Relaxed surfaces of SrHfSiO5 (C2/c)

Miller indices refer to the conventional cell with roughly a = 6.8 Å, b = 9.1 Å, c = 7.4 Å, beta = 114.0°. A slab's termination, or an adsorbate's site, needn't be the most stable one. Unless it was free, the lattice is the bulk crystal's, which may come from another functional.

A (100) slab (8 Hf, 40 O, 8 Si and 8 Sr atoms), relaxed in r2SCAN:
64
Lattice="7.4365 0 0 0 9.1383 0 0 0 27.1137" pbc="T T F"
O 4.675 0.79 7.868
O 0.957 8.348 7.868
O 6.854 2.513 8.337
O 3.136 6.625 8.337
O 1.971 3.93 8.403
O 5.689 5.209 8.403
Sr 2.179 1.35 8.469
Sr 5.897 7.789 8.469
Si 5.512 1.713 8.878
Hf 0.045 4.341 8.938
Hf 3.763 4.797 8.938
Si 1.793 7.426 8.878
O 4.451 2.845 9.487
O 0.733 6.293 9.487
O 6.106 0.666 10.018
O 2.387 8.472 10.018
O 7.339 3.881 10.854
O 3.621 5.257 10.854
O 1.713 1.946 11.302
O 5.431 7.192 11.302
Hf 2.303 0.012 11.935
Hf 6.021 9.126 11.935
Si 0.53 2.847 11.997
Sr 4.13 3.055 12.045
Sr 0.412 6.083 12.045
Si 4.249 6.292 11.997
O 4.172 0.699 12.119
O 0.454 8.44 12.119
O 6.732 1.933 12.557
O 3.013 7.205 12.557
O 1.183 3.852 13.103
O 4.901 5.286 13.103
O 2.111 0.717 14.011
O 5.829 8.421 14.011
O 3.999 2.636 14.557
O 0.281 6.502 14.557
O 6.558 3.871 14.995
O 2.84 5.268 14.995
Sr 6.6 1.514 15.068
Si 2.764 1.722 15.117
Si 6.482 7.416 15.117
Sr 2.882 7.624 15.068
Hf 0.991 4.557 15.178
Hf 4.71 4.581 15.178
O 1.581 2.623 15.812
O 5.3 6.516 15.812
O 3.392 0.688 16.26
O 7.11 8.45 16.26
O 4.625 3.903 17.095
O 0.907 5.235 17.095
O 6.28 1.724 17.626
O 2.562 7.415 17.626
Hf 3.249 0.228 18.176
Si 5.219 2.856 18.235
Si 1.501 6.282 18.235
Hf 6.968 8.91 18.176
Sr 1.115 3.219 18.644
Sr 4.833 5.919 18.644
O 1.323 0.64 18.71
O 5.042 8.499 18.71
O 3.877 2.056 18.777
O 0.158 7.082 18.777
O 6.055 3.779 19.246
O 2.337 5.36 19.246
